Relaxed surfaces of LaNb2O6 (C2/m)

Miller indices refer to the conventional cell with roughly a = 9.8 Å, b = 4.1 Å, c = 7.3 Å, beta = 115.4°. A slab's termination, or an adsorbate's site, needn't be the most stable one. Unless it was free, the lattice is the bulk crystal's, which may come from another functional.

A (10-1) slab (3 La, 6 Nb and 18 O atoms), relaxed in RPBE:
27
Lattice="4.1091 0 0 0 9.3866 0 0 0 24.8532" pbc="T T F"
O 0 1.708 7.834
O 2.055 8.916 8.13
Nb 0 9.271 8.472
O 0 4.647 8.784
O 0 7.378 9.113
La 2.055 6.185 9.2
Nb 0 2.907 9.431
O 2.055 2.886 9.556
O 0 0.64 10.143
O 2.055 5.289 11.309
O 0 3.129 11.589
Nb 2.055 3.191 11.686
O 2.055 7.945 12.348
La 0 0 12.427
O 2.055 1.441 12.505
Nb 2.055 6.196 13.167
O 0 6.258 13.264
O 2.055 4.097 13.544
O 0 8.747 14.71
O 2.055 6.501 15.297
Nb 0 6.48 15.422
O 0 2.009 15.74
La 2.055 3.201 15.653
O 0 4.74 16.069
Nb 0 0.116 16.381
O 2.055 0.471 16.723
O 0 7.679 17.019

A (10-1) slab with N added as an adsorbate (6 La, 1 N, 12 Nb and 36 O atoms), relaxed in RPBE with the first 36 atoms held:
55
Lattice="8.2181 0 0 0 9.3866 0 0 0 24.8532" pbc="T T F"
O 0 1.708 6.584
O 4.109 1.708 6.584
O 2.055 8.916 6.88
O 6.164 8.916 6.88
Nb 0 9.271 7.222
Nb 4.109 9.271 7.222
O 0 4.647 7.534
O 4.109 4.647 7.534
O 0 7.378 7.863
O 4.109 7.378 7.863
La 2.055 6.185 7.95
La 6.164 6.185 7.95
Nb 0 2.907 8.181
Nb 4.109 2.907 8.181
O 2.055 2.886 8.306
O 6.164 2.886 8.306
O 0 0.64 8.893
O 4.109 0.64 8.893
O 2.055 5.289 10.059
O 6.164 5.289 10.059
O 0 3.129 10.339
O 4.109 3.129 10.339
Nb 2.055 3.191 10.436
Nb 6.164 3.191 10.436
O 2.055 7.945 11.098
O 6.164 7.945 11.098
La 0 0 11.177
La 4.109 0 11.177
O 2.055 1.441 11.255
O 6.164 1.441 11.255
Nb 2.055 6.196 11.917
Nb 6.164 6.196 11.917
O 0 6.258 12.014
O 4.109 6.258 12.014
O 2.055 4.097 12.294
O 6.164 4.097 12.294
O 4.109 8.738 13.485
O 0 8.768 13.467
O 2.17 6.52 13.992
O 6.048 6.52 13.992
O 0 2.059 14.051
Nb 0 6.676 14.138
O 4.109 2.116 14.422
La 2.003 3.342 14.536
La 6.215 3.342 14.536
Nb 4.109 6.576 14.49
O 0 4.91 14.687
Nb 4.109 0.303 15.056
Nb 0 0.239 15.192
O 4.109 4.85 15.151
O 2.154 0.476 15.406
O 6.064 0.476 15.406
N 0 2.259 15.564
O 0 7.816 15.813
O 4.109 7.721 15.917

A (10-1) slab with N added as an adsorbate (6 La, 1 N, 12 Nb and 36 O atoms), relaxed in RPBE with the first 36 atoms held:
55
Lattice="8.2181 0 0 0 9.3866 0 0 0 24.8532" pbc="T T F"
O 0 1.708 6.584
O 4.109 1.708 6.584
O 2.055 8.916 6.88
O 6.164 8.916 6.88
Nb 0 9.271 7.222
Nb 4.109 9.271 7.222
O 0 4.647 7.534
O 4.109 4.647 7.534
O 0 7.378 7.863
O 4.109 7.378 7.863
La 2.055 6.185 7.95
La 6.164 6.185 7.95
Nb 0 2.907 8.181
Nb 4.109 2.907 8.181
O 2.055 2.886 8.306
O 6.164 2.886 8.306
O 0 0.64 8.893
O 4.109 0.64 8.893
O 2.055 5.289 10.059
O 6.164 5.289 10.059
O 0 3.129 10.339
O 4.109 3.129 10.339
Nb 2.055 3.191 10.436
Nb 6.164 3.191 10.436
O 2.055 7.945 11.098
O 6.164 7.945 11.098
La 0 0 11.177
La 4.109 0 11.177
O 2.055 1.441 11.255
O 6.164 1.441 11.255
Nb 2.055 6.196 11.917
Nb 6.164 6.196 11.917
O 0 6.258 12.014
O 4.109 6.258 12.014
O 2.055 4.097 12.294
O 6.164 4.097 12.294
O 0.118 8.725 13.534
O 4.239 8.758 13.474
O 6.27 6.431 13.987
O 1.951 6.537 13.995
Nb 4.092 6.593 14.137
O 8.091 2.098 14.205
O 4.104 1.988 14.32
La 2.013 3.231 14.415
La 6.072 3.36 14.419
Nb 0 6.607 14.495
O 4.05 4.818 14.736
Nb 0.025 0.365 15.117
O 0.045 4.84 15.094
Nb 4.39 0.199 15.205
O 6.194 0.667 15.641
O 4.212 7.734 15.749
N 1.74 0.666 15.754
O 8.074 7.721 15.926
O 2.895 0.797 16.47

A (10-1) slab (6 La, 12 Nb and 36 O atoms), relaxed in RPBE with the first 36 atoms held:
54
Lattice="8.2181 0 0 0 9.3866 0 0 0 24.8532" pbc="T T F"
O 0 1.708 6.584
O 4.109 1.708 6.584
O 2.055 8.916 6.88
O 6.164 8.916 6.88
Nb 0 9.271 7.222
Nb 4.109 9.271 7.222
O 0 4.647 7.534
O 4.109 4.647 7.534
O 0 7.378 7.863
O 4.109 7.378 7.863
La 2.055 6.185 7.95
La 6.164 6.185 7.95
Nb 0 2.907 8.181
Nb 4.109 2.907 8.181
O 2.055 2.886 8.306
O 6.164 2.886 8.306
O 0 0.64 8.893
O 4.109 0.64 8.893
O 2.055 5.289 10.059
O 6.164 5.289 10.059
O 0 3.129 10.339
O 4.109 3.129 10.339
Nb 2.055 3.191 10.436
Nb 6.164 3.191 10.436
O 2.055 7.945 11.098
O 6.164 7.945 11.098
La 0 0 11.177
La 4.109 0 11.177
O 2.055 1.441 11.255
O 6.164 1.441 11.255
Nb 2.055 6.196 11.917
Nb 6.164 6.196 11.917
O 0 6.258 12.014
O 4.109 6.258 12.014
O 2.055 4.097 12.294
O 6.164 4.097 12.294
O 3.949 8.698 13.429
O 7.627 8.796 13.422
O 4.402 1.966 14.087
O 6.197 6.297 14.081
Nb 0.097 6.461 14.122
O 2.114 6.552 14.052
Nb 4.133 6.573 14.174
La 2.281 3.118 14.413
La 6.153 3.537 14.45
O 0.2 1.811 14.79
O 0.146 4.717 14.752
O 4.079 4.731 14.826
Nb 7.745 0.089 15.122
Nb 4.179 0.235 15.102
O 4.252 7.715 15.715
O 0.211 7.818 15.709
O 6.045 0.564 15.833
O 2.689 0.933 15.846

A (20-1) slab with Nb2O6 beyond the crystal's formula (4 La, 10 Nb and 30 O atoms), relaxed in r2SCAN:
44
Lattice="7.0826 0 0 -2.3324 7.787 0 0 0 27.9487" pbc="T T F"
O 1.726 6.939 7.425
O 6.128 1.2 8.65
O 4.608 6.289 8.653
Nb 2.718 7.217 8.777
O 4.12 0.649 10.046
O 2.615 5.658 10.008
Nb 5.937 1.84 10.354
Nb 4.766 5.661 10.353
O 5.081 3.66 10.575
O 0.575 2.441 10.741
O -0.554 6.074 10.802
O 4.309 7.662 10.963
La 2.196 0.645 11.434
La 1.3 4.651 11.636
O 5.287 1.567 12.394
O 2.833 2.881 12.418
O 3.918 5.453 12.389
O 1.551 6.921 12.587
Nb 4.586 3.478 12.791
Nb 3.332 7.397 12.791
O 0.717 0.164 13.305
O -0.509 4.133 13.252
O 3.408 7.435 14.643
O 4.633 3.466 14.697
Nb 0.793 0.203 15.158
Nb -0.462 4.122 15.158
O 2.574 0.679 15.362
O 1.291 4.718 15.531
O 0.206 2.146 15.559
O -1.163 6.033 15.555
La 2.824 2.949 16.313
La 1.928 6.954 16.515
O 4.565 7.725 16.985
O 4.678 1.525 17.147
O 3.549 5.159 17.207
O -0.957 3.94 17.374
Nb 6.44 1.938 17.596
Nb 5.27 5.759 17.595
O 1.509 1.941 17.941
O 0.004 6.951 17.902
Nb 1.406 0.382 19.172
O 6.598 1.311 19.296
O 5.079 6.399 19.299
O 2.398 0.66 20.524

A (20-1) slab (3 La, 6 Nb and 18 O atoms), relaxed in r2SCAN:
27
Lattice="4.0644 0 0 2.0322 6.7847 0 0 0 28.1461" pbc="T T F"
O 4.064 4.328 7.697
O 2.032 1.128 8.23
Nb 4.064 5.923 8.546
O 2.032 6.198 8.564
La 4.064 2.177 8.889
O 2.032 3.456 10.054
Nb 2.032 5.234 10.457
O 4.064 5.428 10.511
O 4.064 0.763 10.964
O 2.032 5.425 12.438
Nb 4.064 0.69 12.809
O 4.064 2.525 13.206
O 2.032 0.622 13.261
La 2.032 3.679 14.073
O 4.064 4.833 14.94
O 2.032 6.735 14.885
Nb 4.064 6.668 15.337
O 2.032 1.932 15.708
O 4.064 6.594 17.182
O 4.064 1.929 17.635
Nb 2.032 2.124 17.689
O 2.032 3.902 18.093
La 4.064 5.181 19.258
O 2.032 1.159 19.582
Nb 4.064 1.435 19.6
O 2.032 6.23 19.916
O 4.064 3.03 20.449

A (20-1) slab with LaO4 beyond the crystal's formula (6 La, 10 Nb and 34 O atoms), relaxed in r2SCAN:
50
Lattice="7.0826 0 0 -2.3324 7.787 0 0 0 28.1461" pbc="T T F"
O 4.235 1.288 7.41
O 0.433 2.243 7.851
O -0.107 6.321 7.962
Nb 5.738 1.679 8.325
La 2.134 0.54 8.67
O 5.382 3.603 8.767
O 4.116 7.683 8.753
La 0.632 4.557 8.878
O 2.701 3.031 9.949
O 1.6 6.744 10.134
O 5.138 1.526 10.22
Nb 4.368 3.541 10.433
O 4.045 5.437 10.459
Nb 3.314 7.205 10.455
O 0.849 0.225 10.986
O -0.431 4.161 11.026
O 4.582 3.398 12.365
O 3.446 7.465 12.395
Nb 0.712 0.203 12.78
Nb -0.49 4.113 12.837
O 1.255 4.626 13.226
O -1.164 6.017 13.245
O 2.442 0.721 13.274
O 0.056 2.135 13.279
La 2.941 3.002 14.073
La 1.775 6.896 14.073
O 4.627 1.378 14.921
O 5.826 3.869 14.867
O 3.44 5.283 14.872
O 4.714 7.775 14.901
Nb 6.372 1.891 15.309
Nb 5.17 5.802 15.366
O 1.3 2.607 15.781
O 0.104 6.327 15.751
O 6.313 1.843 17.12
O 5.033 5.779 17.16
O 1.836 0.567 17.688
Nb 1.514 2.463 17.713
Nb 0.236 6.587 17.691
O 0.744 4.479 17.926
O 1.949 7.048 18.012
O 3.181 2.973 18.197
La 5.249 1.447 19.269
O 0.5 2.402 19.379
O -0.567 6.108 19.393
La 3.748 5.464 19.476
Nb 0.144 4.325 19.821
O 3.656 7.47 20.184
O 5.449 3.761 20.295
O 1.647 4.716 20.737
